Relaxed structures from a DFT study of these cases:
- MoO2Cl2 adsorbed on a full inhibitor layer of acetic acid (bound by AcOH → C2H3O2* + ½ H2; 7.4 per nm²) on bare W(110)
- the reaction MoO2Cl2 → MoO2Cl* + Cl* at a full inhibitor layer of acetic acid (bound by AcOH → C2H3O2* + ½ H2; 7.4 per nm²) on bare W(110)
- the reaction [C2H3O2]* + MoO2Cl2 → Cl* + [C2H3O2]MoO2Cl* at a full inhibitor layer of acetic acid (bound by AcOH → C2H3O2* + ½ H2; 7.4 per nm²) on bare W(110)
- the reaction MoO2Cl2 → MoOCl2* + O* at a full inhibitor layer of acetic acid (bound by AcOH → C2H3O2* + ½ H2; 7.4 per nm²) on bare W(110)
- MoO2Cl2 adsorbed on a full inhibitor layer of acetic acid (bound by AcOH → C2H3O2* + ½ H2; 7.4 per nm²), less one molecule per cell, on bare W(110)
- the reaction [C2H3O2]* + MoO2Cl2 → Cl* + [C2H3O2]MoO2Cl* at a full inhibitor layer of acetic acid (bound by AcOH → C2H3O2* + ½ H2; 7.4 per nm²), less one molecule per cell, on bare W(110)
- the reaction MoO2Cl2 → MoO2Cl* + Cl* at a full inhibitor layer of acetic acid (bound by AcOH → C2H3O2* + ½ H2; 7.4 per nm²), less one molecule per cell, on bare W(110)

They can include metastable forms and reference structures, such as a clean host or a free molecule. Learned potentials proposed many of the starting structures, and made any amorphous part.

A slab (C22Cl2H33MoO24W84), relaxed in r2SCAN+rVV10 with the first 42 atoms held:
166
Lattice="12.9382 0 0 -5.9863 11.47 0 0 0 30" pbc="T T F"
W 3.862 0.273 6
W 11.586 0.819 6
W 6.373 1.365 6
W 1.159 1.912 6
W 8.883 2.458 6
W 3.669 3.004 6
W -1.545 3.55 6
W 6.179 4.096 6
W 0.965 4.643 6
W 8.69 5.189 6
W 3.476 5.735 6
W -1.738 6.281 6
W 5.986 6.827 6
W 0.772 7.374 6
W 8.497 7.92 6
W 3.283 8.466 6
W -1.931 9.012 6
W 5.793 9.558 6
W 0.579 10.104 6
W -4.635 10.651 6
W 3.09 11.197 6
W 0 0 8.235
W 7.724 0.546 8.235
W 2.51 1.092 8.235
W 10.235 1.639 8.235
W 5.021 2.185 8.235
W -0.193 2.731 8.235
W 7.531 3.277 8.235
W 2.317 3.823 8.235
W 10.042 4.37 8.235
W 4.828 4.916 8.235
W -0.386 5.462 8.235
W 7.338 6.008 8.235
W 2.124 6.554 8.235
W -3.09 7.101 8.235
W 4.635 7.647 8.235
W -0.579 8.193 8.235
W 7.145 8.739 8.235
W 1.931 9.285 8.235
W -3.283 9.832 8.235
W 4.441 10.378 8.235
W -0.772 10.924 8.235
W -1.928 9.011 10.448
W 3.856 0.275 10.464
W 11.586 0.813 10.458
W 6.369 1.365 10.479
W 1.158 1.918 10.459
W 8.881 2.456 10.458
W 3.672 3.013 10.469
W -1.554 3.553 10.45
W 6.171 4.092 10.477
W 0.974 4.64 10.463
W 8.68 5.192 10.458
W 3.483 5.73 10.469
W -1.728 6.285 10.455
W 5.977 6.824 10.474
W 0.777 7.37 10.477
W 8.5 7.92 10.455
W 3.282 8.463 10.466
W 5.797 9.563 10.473
W 0.578 10.106 10.459
W -4.628 10.651 10.458
W 3.089 11.195 10.452
W -0.214 2.736 12.633
W 10.037 4.367 12.641
W 12.924 0.024 12.661
W 7.727 0.525 12.677
W 2.527 1.078 12.669
W 10.194 1.658 12.662
W 5.023 2.179 12.69
W 7.512 3.267 12.673
W 2.293 3.83 12.691
W -0.398 5.474 12.659
W 7.362 5.981 12.661
W 2.141 6.544 12.683
W -3.092 7.121 12.653
W 4.667 7.656 12.675
W -0.581 8.186 12.682
W 7.154 8.764 12.657
W 1.97 9.26 12.659
W -3.292 9.826 12.678
W 4.441 10.405 12.679
W -0.756 10.889 12.65
W 4.811 4.927 12.787
O 12.709 0.013 14.72
O 7.504 0.256 14.741
O 2.528 0.82 14.739
O 10.151 1.941 14.73
O -0.115 2.845 14.697
O 7.327 3.113 14.735
O 1.959 3.631 14.732
O 9.976 4.157 14.708
O 4.809 4.99 14.742
O -0.427 5.685 14.721
O 7.659 6.072 14.698
O -3.257 6.981 14.701
O 6.964 8.687 14.715
O 2.05 9.021 14.715
O -3.268 10.07 14.732
O 4.65 10.676 14.743
O -0.547 10.896 14.704
O 5.278 2.248 14.765
O 2.251 6.81 14.76
O -0.618 7.902 14.75
O 4.907 7.852 14.755
C 10.003 3.05 15.324
C 0.918 3.225 15.324
C 8.665 6.523 15.313
C -0.579 6.782 15.341
C 2.266 7.94 15.341
C -3.333 11.178 15.339
C 0.526 11.181 15.316
C 5.643 11.206 15.328
C 6.325 2.65 15.361
C 5.928 8.312 15.351
C 4.853 5.081 16.049
H 3.557 3.464 16.486
H 2.79 5.03 16.463
O 5.786 5.578 16.657
C 11.541 0.099 16.771
H 11.656 1.178 16.834
C 9.838 3.083 16.808
C 0.875 3.169 16.818
C 3.686 4.504 16.781
C 8.692 6.553 16.803
C -0.694 6.718 16.827
C 2.553 8.018 16.801
C 5.926 8.458 16.835
H 0.366 9.756 16.848
C 0.602 10.815 16.757
C -3.266 11.184 16.83
C 6.412 2.559 16.85
H 3 8.982 17.03
H 7.23 1.892 17.12
H -0.087 2.789 17.146
H 9.001 3.734 17.051
H -1.398 5.932 17.094
H 3.216 7.211 17.102
H 8.921 7.57 17.128
H 3.35 0.538 17.168
H 9.662 2.089 17.21
H 1.668 2.521 17.189
H 1.035 4.159 17.244
H 9.503 5.917 17.154
H 7.748 6.214 17.211
H -1.011 7.67 17.247
H 6.855 8.918 17.162
H 5.08 9.064 17.152
H -2.881 10.236 17.199
H 1.597 11.009 17.152
H -4.269 11.347 17.232
H 4.604 11.273 17.208
H 5.485 2.184 17.275
H 6.63 3.542 17.265
H 10.732 3.509 17.269
H 0.269 6.438 17.258
H 5.815 7.478 17.292
H 6.372 11.121 17.334
H -0.144 11.359 17.337
H 1.636 7.952 17.388
H 3.844 4.597 17.854
O 3.282 10.415 19.077
O 0.862 9.057 19.493
Mo 1.917 10.251 20.078
Cl 6.812 0.784 20.191
Cl 2.55 9.773 22.204

A slab (C22Cl2H33MoO24W84), relaxed in r2SCAN+rVV10 with the first 42 atoms held:
166
Lattice="12.9382 0 0 -5.9863 11.47 0 0 0 30" pbc="T T F"
W 3.862 0.273 6
W 11.586 0.819 6
W 6.373 1.365 6
W 1.159 1.912 6
W 8.883 2.458 6
W 3.669 3.004 6
W -1.545 3.55 6
W 6.179 4.096 6
W 0.965 4.643 6
W 8.69 5.189 6
W 3.476 5.735 6
W -1.738 6.281 6
W 5.986 6.827 6
W 0.772 7.374 6
W 8.497 7.92 6
W 3.283 8.466 6
W -1.931 9.012 6
W 5.793 9.558 6
W 0.579 10.104 6
W -4.635 10.651 6
W 3.09 11.197 6
W 0 0 8.235
W 7.724 0.546 8.235
W 2.51 1.092 8.235
W 10.235 1.639 8.235
W 5.021 2.185 8.235
W -0.193 2.731 8.235
W 7.531 3.277 8.235
W 2.317 3.823 8.235
W 10.042 4.37 8.235
W 4.828 4.916 8.235
W -0.386 5.462 8.235
W 7.338 6.008 8.235
W 2.124 6.554 8.235
W -3.09 7.101 8.235
W 4.635 7.647 8.235
W -0.579 8.193 8.235
W 7.145 8.739 8.235
W 1.931 9.285 8.235
W -3.283 9.832 8.235
W 4.441 10.378 8.235
W -0.772 10.924 8.235
W -1.555 3.553 10.449
W -1.929 9.011 10.449
W 3.856 0.274 10.465
W 11.585 0.815 10.455
W 6.37 1.365 10.48
W 1.159 1.918 10.458
W 8.882 2.456 10.457
W 3.673 3.013 10.469
W 6.173 4.091 10.476
W 0.974 4.641 10.463
W 8.68 5.191 10.456
W 3.482 5.731 10.469
W -1.73 6.285 10.455
W 5.977 6.823 10.474
W 0.777 7.371 10.477
W 8.5 7.92 10.455
W 3.282 8.462 10.466
W 5.797 9.563 10.472
W 0.578 10.107 10.461
W -4.627 10.652 10.459
W 3.089 11.195 10.451
W -0.214 2.735 12.632
W 10.035 4.366 12.64
W -0.012 0.024 12.656
W 7.73 0.525 12.678
W 2.529 1.081 12.669
W 10.196 1.66 12.663
W 5.024 2.179 12.691
W 7.512 3.271 12.672
W 2.292 3.831 12.692
W -0.399 5.473 12.655
W 7.36 5.98 12.66
W 2.14 6.544 12.684
W -3.096 7.119 12.654
W 4.666 7.656 12.676
W -0.581 8.185 12.683
W 7.154 8.763 12.655
W 1.97 9.259 12.662
W -3.29 9.827 12.681
W 4.44 10.404 12.673
W -0.753 10.888 12.659
W 4.809 4.928 12.786
O 12.714 0.013 14.714
O 7.516 0.26 14.748
O 2.518 0.825 14.737
O 10.149 1.949 14.726
O -0.115 2.841 14.697
O 7.328 3.122 14.73
O 1.955 3.634 14.732
O 9.974 4.163 14.705
O 4.804 4.991 14.738
O -0.432 5.678 14.717
O 7.649 6.068 14.698
O -3.268 6.979 14.704
O 6.961 8.688 14.714
O 2.05 9.018 14.722
O -3.275 10.076 14.736
O 4.652 10.683 14.729
O -0.533 10.897 14.715
O 5.284 2.249 14.764
O 2.249 6.806 14.764
O -0.626 7.895 14.754
O 4.901 7.863 14.754
C 10 3.056 15.323
C 0.915 3.222 15.325
C 8.652 6.523 15.315
C -0.596 6.772 15.337
C 2.261 7.935 15.347
C -3.355 11.185 15.341
C 0.54 11.187 15.329
C 5.645 11.213 15.316
C 6.327 2.66 15.361
C 5.921 8.325 15.35
C 4.843 5.082 16.047
H 3.583 3.417 16.423
H 2.8 4.973 16.532
O 5.741 5.638 16.653
C 11.523 0.12 16.751
H 11.612 1.202 16.808
C 6.416 2.586 16.848
C 9.834 3.084 16.805
C 0.869 3.175 16.819
C 3.713 4.436 16.779
C 8.665 6.564 16.804
C -0.74 6.698 16.821
C 2.539 8.007 16.811
C 5.913 8.495 16.832
C 0.613 10.832 16.776
C -3.318 11.2 16.833
H 0.356 9.776 16.865
H 7.23 1.923 17.135
H 9.05 3.792 17.063
H -1.419 5.883 17.069
H 3.217 7.21 17.107
H 8.84 7.594 17.12
H 2.961 8.975 17.062
H 5.058 9.092 17.138
H 1.696 0.051 17.213
H 3.407 0.459 17.168
H 9.579 2.102 17.192
H 1.733 2.642 17.212
H -0.041 2.686 17.152
H 0.897 4.186 17.226
H 9.5 5.971 17.173
H 7.73 6.191 17.206
H -1.108 7.636 17.23
H 6.833 8.974 17.153
H -3.077 10.214 17.223
H 1.603 11.015 17.186
H 4.58 11.281 17.162
H 5.487 2.223 17.278
H 10.761 3.422 17.278
H 6.641 3.572 17.252
H 0.223 6.452 17.272
H 5.814 7.522 17.306
H 6.348 11.164 17.339
H -0.126 11.395 17.345
H 1.617 7.906 17.385
H 3.908 4.47 17.85
O 3.535 10.257 19.15
O 8.15 1.22 19.293
Mo 9.34 0.244 20.008
Cl 11.325 1.381 20.026
Cl 2.864 11.308 22.188

A slab (C22Cl2H33MoO24W84, net moment 0.5 μB), relaxed in r2SCAN+rVV10 with the first 42 atoms held:
166
Lattice="12.9382 0 0 -5.9863 11.47 0 0 0 30" pbc="T T F"
W 3.862 0.273 6
W 11.586 0.819 6
W 6.373 1.365 6
W 1.159 1.912 6
W 8.883 2.458 6
W 3.669 3.004 6
W -1.545 3.55 6
W 6.179 4.096 6
W 0.965 4.643 6
W 8.69 5.189 6
W 3.476 5.735 6
W -1.738 6.281 6
W 5.986 6.827 6
W 0.772 7.374 6
W 8.497 7.92 6
W 3.283 8.466 6
W -1.931 9.012 6
W 5.793 9.558 6
W 0.579 10.104 6
W -4.635 10.651 6
W 3.09 11.197 6
W 0 0 8.235
W 7.724 0.546 8.235
W 2.51 1.092 8.235
W 10.235 1.639 8.235
W 5.021 2.185 8.235
W -0.193 2.731 8.235
W 7.531 3.277 8.235
W 2.317 3.823 8.235
W 10.042 4.37 8.235
W 4.828 4.916 8.235
W -0.386 5.462 8.235
W 7.338 6.008 8.235
W 2.124 6.554 8.235
W -3.09 7.101 8.235
W 4.635 7.647 8.235
W -0.579 8.193 8.235
W 7.145 8.739 8.235
W 1.931 9.285 8.235
W -3.283 9.832 8.235
W 4.441 10.378 8.235
W -0.772 10.924 8.235
W -1.929 9.011 10.447
W 3.856 0.275 10.464
W 11.586 0.813 10.457
W 6.369 1.365 10.479
W 1.159 1.918 10.459
W 8.881 2.456 10.458
W 3.673 3.014 10.469
W -1.554 3.553 10.45
W 6.172 4.092 10.477
W 0.973 4.64 10.464
W 8.68 5.192 10.458
W 3.482 5.731 10.469
W -1.728 6.285 10.455
W 5.977 6.823 10.475
W 0.776 7.37 10.477
W 8.5 7.92 10.455
W 3.282 8.463 10.466
W 5.797 9.563 10.473
W 0.578 10.106 10.459
W -4.628 10.651 10.459
W 3.09 11.195 10.452
W -0.213 2.736 12.633
W 10.037 4.367 12.641
W 12.924 0.025 12.662
W 7.727 0.525 12.676
W 2.527 1.079 12.669
W 10.195 1.659 12.662
W 5.023 2.18 12.691
W 7.512 3.268 12.673
W 2.293 3.831 12.691
W -0.398 5.474 12.66
W 7.362 5.981 12.661
W 2.141 6.544 12.682
W -3.093 7.12 12.653
W 4.667 7.656 12.675
W -0.581 8.186 12.683
W 7.154 8.764 12.657
W 1.97 9.26 12.659
W -3.291 9.826 12.679
W 4.44 10.405 12.679
W -0.756 10.889 12.651
W 4.811 4.928 12.787
O 12.71 0.013 14.72
O 7.504 0.256 14.739
O 2.528 0.819 14.738
O 10.151 1.942 14.729
O -0.115 2.847 14.696
O 7.327 3.114 14.735
O 1.96 3.629 14.731
O 9.975 4.157 14.707
O 4.808 4.989 14.739
O -0.427 5.686 14.721
O 7.66 6.072 14.697
O -3.257 6.98 14.7
O -0.619 7.902 14.75
O 6.964 8.688 14.715
O 2.05 9.02 14.714
O -3.267 10.071 14.732
O 4.651 10.678 14.742
O -0.547 10.899 14.703
O 5.279 2.248 14.764
O 2.252 6.81 14.759
O 4.907 7.852 14.754
C 10.003 3.05 15.324
C 0.917 3.226 15.324
C 8.665 6.524 15.313
C -0.579 6.783 15.342
C 2.267 7.939 15.342
C -3.332 11.179 15.34
C 0.527 11.182 15.316
C 5.644 11.207 15.329
C 6.326 2.65 15.362
C 5.928 8.312 15.351
C 4.853 5.081 16.048
H 3.56 3.461 16.483
H 2.792 5.027 16.468
O 5.785 5.58 16.652
C 11.541 0.099 16.771
H 11.657 1.179 16.834
C 9.837 3.082 16.808
C 0.874 3.17 16.818
C 3.69 4.499 16.781
C 8.692 6.554 16.802
C -0.693 6.719 16.828
C 2.552 8.018 16.801
C 5.925 8.46 16.835
H 0.368 9.757 16.847
C 0.603 10.817 16.756
C -3.264 11.184 16.831
C 6.414 2.558 16.85
H 3 8.981 17.031
H 7.232 1.892 17.121
H -0.087 2.789 17.146
H 9.002 3.735 17.052
H -1.398 5.934 17.095
H 3.214 7.21 17.103
H 8.92 7.571 17.127
H 3.351 0.538 17.168
H 9.66 2.089 17.211
H 1.668 2.522 17.19
H 1.034 4.16 17.244
H 9.503 5.919 17.155
H 7.748 6.215 17.212
H -1.007 7.671 17.249
H 6.855 8.917 17.163
H 5.081 9.068 17.151
H -2.877 10.237 17.199
H 1.598 11.011 17.15
H -4.267 11.346 17.233
H 4.605 11.274 17.21
H 5.487 2.183 17.276
H 6.631 3.541 17.266
H 10.733 3.506 17.269
H 0.27 6.437 17.258
H 5.812 7.48 17.294
H 6.373 11.123 17.334
H -0.142 11.36 17.337
H 1.636 7.955 17.39
H 3.851 4.589 17.853
O 3.295 10.415 19.046
O 0.854 9.049 19.468
Mo 1.921 10.242 20.043
Cl 6.817 0.784 20.171
Cl 2.543 9.788 22.183

A slab (C22Cl2H33MoO24W84), relaxed in r2SCAN+rVV10 with the first 42 atoms held:
166
Lattice="12.9382 0 0 -5.9863 11.47 0 0 0 30" pbc="T T F"
W 3.862 0.273 6
W 11.586 0.819 6
W 6.373 1.365 6
W 1.159 1.912 6
W 8.883 2.458 6
W 3.669 3.004 6
W -1.545 3.55 6
W 6.179 4.096 6
W 0.965 4.643 6
W 8.69 5.189 6
W 3.476 5.735 6
W -1.738 6.281 6
W 5.986 6.827 6
W 0.772 7.374 6
W 8.497 7.92 6
W 3.283 8.466 6
W -1.931 9.012 6
W 5.793 9.558 6
W 0.579 10.104 6
W -4.635 10.651 6
W 3.09 11.197 6
W 0 0 8.235
W 7.724 0.546 8.235
W 2.51 1.092 8.235
W 10.235 1.639 8.235
W 5.021 2.185 8.235
W -0.193 2.731 8.235
W 7.531 3.277 8.235
W 2.317 3.823 8.235
W 10.042 4.37 8.235
W 4.828 4.916 8.235
W -0.386 5.462 8.235
W 7.338 6.008 8.235
W 2.124 6.554 8.235
W -3.09 7.101 8.235
W 4.635 7.647 8.235
W -0.579 8.193 8.235
W 7.145 8.739 8.235
W 1.931 9.285 8.235
W -3.283 9.832 8.235
W 4.441 10.378 8.235
W -0.772 10.924 8.235
W -1.553 3.549 10.443
W -1.734 6.288 10.449
W 3.09 11.195 10.445
W 3.857 0.27 10.472
W 11.594 0.813 10.459
W 6.368 1.363 10.482
W 1.162 1.913 10.465
W 8.883 2.455 10.453
W 3.674 3.006 10.476
W 6.17 4.092 10.473
W 0.974 4.638 10.458
W 8.679 5.193 10.454
W 3.482 5.731 10.465
W 5.976 6.823 10.47
W 0.773 7.375 10.471
W 8.501 7.922 10.465
W 3.28 8.463 10.459
W -1.933 9.017 10.463
W 5.8 9.563 10.472
W 0.572 10.107 10.465
W -4.622 10.656 10.467
W -0.21 2.734 12.637
W 10.041 4.365 12.633
W -0.408 5.468 12.623
W -0.007 0.032 12.68
W 7.735 0.525 12.665
W 2.53 1.082 12.725
W 10.203 1.66 12.653
W 5.046 2.18 12.693
W 7.527 3.271 12.659
W 2.271 3.864 12.682
W 7.358 5.977 12.654
W 2.137 6.561 12.671
W -3.09 7.102 12.654
W 4.657 7.65 12.667
W -0.575 8.176 12.683
W 7.138 8.754 12.654
W 1.969 9.264 12.656
W -3.285 9.83 12.721
W 4.436 10.397 12.658
W -0.753 10.876 12.685
W 4.807 4.933 12.784
O 12.636 0.031 14.715
O 7.564 0.294 14.729
O 10.166 1.943 14.724
O 5.364 2.275 14.749
O -0.105 2.874 14.686
O 7.401 3.148 14.725
O 1.871 3.879 14.719
O 10 4.157 14.692
O 4.791 4.982 14.732
O -0.429 5.618 14.682
O 7.647 6.045 14.687
O -3.259 6.934 14.721
O 4.869 7.843 14.743
O 6.931 8.659 14.713
O 2.056 9.03 14.721
O 4.598 10.648 14.712
O -0.467 10.885 14.747
O 2.245 6.816 14.755
O -0.549 7.831 14.757
O -3.479 9.749 14.77
Cl 2.679 1.141 15.053
C 10.033 3.055 15.314
C 0.877 3.371 15.317
C 8.659 6.461 15.316
C -0.505 6.7 15.327
C 2.268 7.943 15.336
C 5.891 8.296 15.344
C 0.606 11.216 15.335
C 5.57 11.212 15.308
C 6.399 2.684 15.352
C 4.851 5.039 16.041
C -3.386 9.863 15.999
H -1.451 9.032 16.067
H 3.578 3.358 16.371
H 2.843 4.925 16.606
O 5.745 5.611 16.641
C 11.414 0.107 16.741
O -4.347 10.403 16.712
C 6.468 2.603 16.842
C 9.894 3.11 16.799
C 0.83 3.308 16.808
C 3.751 4.352 16.778
C 8.652 6.443 16.807
C -0.49 6.577 16.817
C 2.561 8.006 16.801
C 5.878 8.447 16.827
C -2.205 9.385 16.755
C 0.736 10.919 16.793
H 11.732 1.137 16.87
H 0.585 9.851 16.938
H 9.08 3.786 17.049
H 2.972 8.983 17.041
H 7.318 1.983 17.122
H -0.122 2.909 17.138
H -1.26 5.869 17.122
H 0.467 6.149 17.113
H 3.261 7.22 17.076
H 5.014 9.034 17.125
H 1.725 11.197 17.15
H 4.396 11.448 17.061
H 9.706 2.128 17.22
H 1.622 2.653 17.168
H 10.808 3.516 17.238
H 7.875 5.781 17.174
H 9.634 6.168 17.185
H 8.428 7.448 17.172
H 6.786 8.941 17.156
H 5.551 2.186 17.251
H 6.633 3.597 17.255
H 0.997 4.282 17.26
H -0.631 7.524 17.323
H 5.793 7.467 17.289
H 1.651 7.877 17.386
H -2.525 8.595 17.438
H -1.805 10.199 17.36
H 6.081 10.975 17.364
H -0.031 11.441 17.365
H 3.987 4.315 17.84
O 3.405 0.654 18.517
Mo -4.057 11.275 18.464
O 0.606 0.786 18.861
Cl -4.055 9.423 19.824

A slab (C22Cl2H33MoO24W84, net moment 0.8 μB), relaxed in r2SCAN+rVV10 with the first 42 atoms held:
166
Lattice="12.9382 0 0 -5.9863 11.47 0 0 0 30" pbc="T T F"
W 3.862 0.273 6
W 11.586 0.819 6
W 6.373 1.365 6
W 1.159 1.912 6
W 8.883 2.458 6
W 3.669 3.004 6
W -1.545 3.55 6
W 6.179 4.096 6
W 0.965 4.643 6
W 8.69 5.189 6
W 3.476 5.735 6
W -1.738 6.281 6
W 5.986 6.827 6
W 0.772 7.374 6
W 8.497 7.92 6
W 3.283 8.466 6
W -1.931 9.012 6
W 5.793 9.558 6
W 0.579 10.104 6
W -4.635 10.651 6
W 3.09 11.197 6
W 0 0 8.235
W 7.724 0.546 8.235
W 2.51 1.092 8.235
W 10.235 1.639 8.235
W 5.021 2.185 8.235
W -0.193 2.731 8.235
W 7.531 3.277 8.235
W 2.317 3.823 8.235
W 10.042 4.37 8.235
W 4.828 4.916 8.235
W -0.386 5.462 8.235
W 7.338 6.008 8.235
W 2.124 6.554 8.235
W -3.09 7.101 8.235
W 4.635 7.647 8.235
W -0.579 8.193 8.235
W 7.145 8.739 8.235
W 1.931 9.285 8.235
W -3.283 9.832 8.235
W 4.441 10.378 8.235
W -0.772 10.924 8.235
W -1.553 3.549 10.443
W -1.734 6.288 10.448
W 3.089 11.195 10.444
W 3.856 0.268 10.472
W 11.593 0.813 10.458
W 6.367 1.363 10.482
W 1.162 1.913 10.464
W 8.883 2.455 10.452
W 3.674 3.007 10.476
W 6.17 4.092 10.472
W 0.974 4.638 10.457
W 8.679 5.193 10.453
W 3.483 5.731 10.464
W 5.977 6.823 10.47
W 0.773 7.375 10.471
W 8.502 7.924 10.466
W 3.281 8.463 10.459
W -1.932 9.017 10.463
W 5.8 9.563 10.472
W 0.572 10.107 10.464
W -4.621 10.656 10.467
W -0.211 2.735 12.638
W 10.041 4.364 12.633
W -0.407 5.468 12.624
W -0.008 0.034 12.68
W 7.735 0.525 12.664
W 2.529 1.08 12.722
W 10.202 1.661 12.654
W 5.047 2.181 12.693
W 7.526 3.272 12.659
W 2.27 3.865 12.682
W 7.358 5.976 12.655
W 2.138 6.56 12.671
W -3.09 7.101 12.653
W 4.657 7.652 12.668
W -0.574 8.175 12.684
W 7.139 8.756 12.653
W 1.969 9.263 12.656
W -3.283 9.828 12.741
W 4.435 10.398 12.659
W -0.753 10.874 12.684
W 4.806 4.933 12.787
O 12.634 0.034 14.708
O 7.563 0.295 14.727
O 10.168 1.943 14.721
O 5.365 2.276 14.747
O -0.104 2.874 14.683
O 7.401 3.15 14.723
O 1.872 3.878 14.718
O 10.001 4.156 14.69
O 4.784 4.981 14.727
O -0.43 5.619 14.681
O 7.648 6.048 14.684
O -3.256 6.928 14.714
O 4.871 7.843 14.741
O 6.93 8.66 14.707
O 2.055 9.031 14.717
O 4.6 10.648 14.71
O -0.466 10.888 14.741
O 2.247 6.818 14.754
O -0.552 7.831 14.754
O -3.469 9.731 14.771
Cl 2.683 1.144 15.038
C 10.035 3.054 15.314
C 0.879 3.367 15.317
C 8.662 6.462 15.314
C -0.509 6.701 15.327
C 2.267 7.945 15.335
C 5.894 8.295 15.344
C 0.604 11.218 15.333
C 5.572 11.212 15.307
C 6.4 2.685 15.352
C 4.85 5.039 16.04
C -3.399 9.873 16.011
H -1.451 9.064 16.075
H 3.579 3.36 16.382
H 2.844 4.928 16.612
O 5.75 5.608 16.629
C 11.422 0.101 16.74
O -4.357 10.411 16.686
C 6.47 2.604 16.841
C 9.9 3.107 16.799
C 0.834 3.3 16.807
C 3.753 4.356 16.783
C 8.658 6.447 16.804
C -0.499 6.579 16.815
C 2.557 8.011 16.799
C 5.886 8.447 16.825
C -2.207 9.411 16.762
C 0.731 10.924 16.791
H 11.732 1.133 16.871
H 0.575 9.857 16.938
H 2.972 8.986 17.037
H 7.321 1.985 17.12
H -0.109 2.882 17.139
H 9.095 3.791 17.053
H -1.26 5.859 17.117
H 0.461 6.164 17.117
H 3.252 7.222 17.08
H 5.021 9.028 17.127
H 1.72 11.199 17.149
H 4.408 11.432 17.07
H 9.706 2.125 17.217
H 1.637 2.658 17.168
H 10.82 3.502 17.236
H 7.883 5.786 17.176
H 9.641 6.174 17.18
H 8.438 7.453 17.171
H 6.794 8.942 17.153
H 5.554 2.187 17.254
H 6.637 3.599 17.253
H 0.983 4.276 17.26
H -0.658 7.524 17.321
H 5.807 7.467 17.289
H 1.645 7.889 17.383
H -1.822 10.233 17.366
H 6.101 10.977 17.357
H -0.037 11.447 17.361
H -2.52 8.626 17.452
H 3.994 4.324 17.844
Mo -4.083 11.317 18.488
O 3.416 0.645 18.552
O 0.563 0.814 18.895
Cl -4.176 9.303 19.653
